Relaxed surfaces of ScGaPdAu (F-43m)

Miller indices refer to the conventional cell with roughly a = 6.4 Å. A slab's termination, or an adsorbate's site, needn't be the most stable one. Unless it was free, the lattice is the bulk crystal's, which may come from another functional.

A (110) slab (7 Au, 7 Ga, 7 Pd and 7 Sc atoms), relaxed in r2SCAN with the first 12 atoms held:
28
Lattice="4.5602 0 0 0 6.4492 0 0 0 28.5807" pbc="T T F"
Sc 0 0 12.01
Pd 2.28 1.612 12.01
Ga 0 3.225 12.01
Au 2.28 4.837 12.01
Ga 2.28 0 14.29
Au 0 1.612 14.29
Sc 2.28 3.225 14.29
Pd 0 4.837 14.29
Sc 0 0 16.57
Pd 2.28 1.612 16.57
Ga 0 3.225 16.57
Au 2.28 4.837 16.57
Au 2.28 4.751 7.392
Sc 0 6.418 7.378
Ga 0 3.182 7.502
Pd 2.28 1.664 7.608
Ga 2.28 6.421 9.644
Au 0 1.544 9.711
Sc 2.28 3.235 9.73
Pd 0 4.917 9.715
Au 0 1.544 18.87
Sc 2.28 3.235 18.85
Pd 0 4.917 18.866
Ga 2.28 6.421 18.937
Pd 2.28 1.664 20.972
Ga 0 3.182 21.079
Au 2.28 4.751 21.189
Sc 0 6.418 21.203

A (111) slab (8 Au, 8 Ga, 8 Pd and 8 Sc atoms), relaxed in r2SCAN with the first 14 atoms held:
32
Lattice="4.5602 0 0 0 7.8986 0 0 0 29.7937" pbc="T T F"
Sc 0 2.633 12.104
Sc 2.28 6.582 12.104
Au 2.28 1.316 13.035
Au 0 5.266 13.035
Ga 0 0 13.966
Ga 2.28 3.949 13.966
Pd 0 2.633 14.897
Pd 2.28 6.582 14.897
Sc 2.28 1.316 15.828
Sc 0 5.266 15.828
Au 0 0 16.759
Au 2.28 3.949 16.759
Ga 0 2.633 17.689
Ga 2.28 6.582 17.689
Pd 0 5.399 7.887
Sc 2.28 3.995 8.404
Sc 0 0.157 8.562
Au 2.28 6.71 9.143
Au 0 2.742 9.234
Ga 2.28 1.366 10.243
Ga 0 5.299 10.367
Pd 2.28 3.96 11.108
Pd 0 7.845 11.274
Pd 2.28 1.282 18.487
Pd 0 5.403 18.621
Sc 2.28 3.85 19.524
Sc 0 0.167 19.696
Au 2.28 6.599 20.516
Ga 2.28 1.315 21.241
Ga 0 5.145 21.24
Au 0 2.464 21.401
Pd 2.28 4.066 21.966

A (331) slab (14 Au, 14 Ga, 14 Pd and 14 Sc atoms), relaxed in r2SCAN with the first 22 atoms held:
56
Lattice="9.1205 0 0 2.2801 9.9388 0 0 0 25.2568" pbc="T T F"
Sc 4.56 7.323 10.779
Sc 9.12 7.323 10.779
Au 2.28 5.754 11.149
Au 6.84 5.754 11.149
Ga 4.56 4.185 11.519
Ga 9.12 4.185 11.519
Pd 2.28 2.615 11.889
Pd 6.84 2.615 11.889
Sc 4.56 1.046 12.258
Sc 9.12 1.046 12.258
Au 4.56 9.416 12.628
Au 9.12 9.416 12.628
Ga 2.28 7.846 12.998
Ga 6.84 7.846 12.998
Pd 4.56 6.277 13.368
Pd 9.12 6.277 13.368
Sc 2.28 4.708 13.738
Sc 6.84 4.708 13.738
Au 4.56 3.139 14.108
Au 9.12 3.139 14.108
Ga 2.28 1.569 14.478
Ga 6.84 1.569 14.478
Pd 2.286 0.84 7.86
Au 9.124 7.695 7.942
Au 4.562 7.894 7.972
Sc 2.181 9.467 8.032
Sc 6.949 9.457 8.023
Ga 2.31 6.558 8.569
Ga 6.813 6.553 8.564
Pd 4.559 5.212 9.13
Sc 2.296 3.538 9.247
Pd 9.127 5.124 9.151
Sc 6.829 3.555 9.303
Au 4.585 1.96 9.407
Au 9.103 1.988 9.413
Ga 6.846 0.519 10.049
Ga 2.275 0.508 10.235
Pd 2.275 8.927 10.571
Pd 6.84 8.922 10.57
Pd 4.53 0.001 14.711
Pd 2.32 9.934 14.711
Sc 9.12 8.161 15.143
Sc 4.567 8.027 15.361
Ga 4.566 5.044 16.004
Pd 2.262 3.546 16.178
Pd 6.865 3.515 16.181
Ga 9.12 5.105 16.19
Au 2.355 6.382 16.314
Au 6.775 6.367 16.317
Sc 4.535 2.015 16.708
Sc 9.152 2.03 16.718
Au 2.281 0.387 16.881
Au 6.845 0.48 16.884
Ga 2.243 8.869 17.136
Ga 6.882 8.861 17.132
Pd 9.123 7.55 17.501

A (211) slab (8 Au, 8 Ga, 8 Pd and 8 Sc atoms), relaxed in r2SCAN with the first 16 atoms held:
32
Lattice="4.5602 0 0 0 11.1703 0 0 0 24.115" pbc="T T F"
Ga 2.28 1.862 10.083
Pd 2.28 4.654 10.083
Sc 2.28 7.447 10.083
Au 2.28 10.239 10.083
Pd 0 0.931 11.399
Sc 0 3.723 11.399
Au 0 6.516 11.399
Ga 0 9.309 11.399
Sc 2.28 0 12.716
Au 2.28 2.793 12.716
Ga 2.28 5.585 12.716
Pd 2.28 8.378 12.716
Ga 0 1.862 14.032
Pd 0 4.654 14.032
Sc 0 7.447 14.032
Au 0 10.239 14.032
Ga 2.28 9.164 7.477
Sc 2.28 3.576 7.625
Au 2.28 6.395 7.599
Pd 2.28 0.713 7.782
Pd 0 8.002 7.868
Sc 0 10.675 8.54
Au 0 2.414 8.6
Ga 0 5.397 8.66
Pd 2.28 1.163 15.438
Sc 2.28 4.129 15.455
Ga 2.28 9.558 15.644
Au 2.28 6.876 16.295
Pd 0 8.527 16.393
Au 0 2.925 16.45
Ga 0 5.679 16.533
Sc 0 0.141 16.567
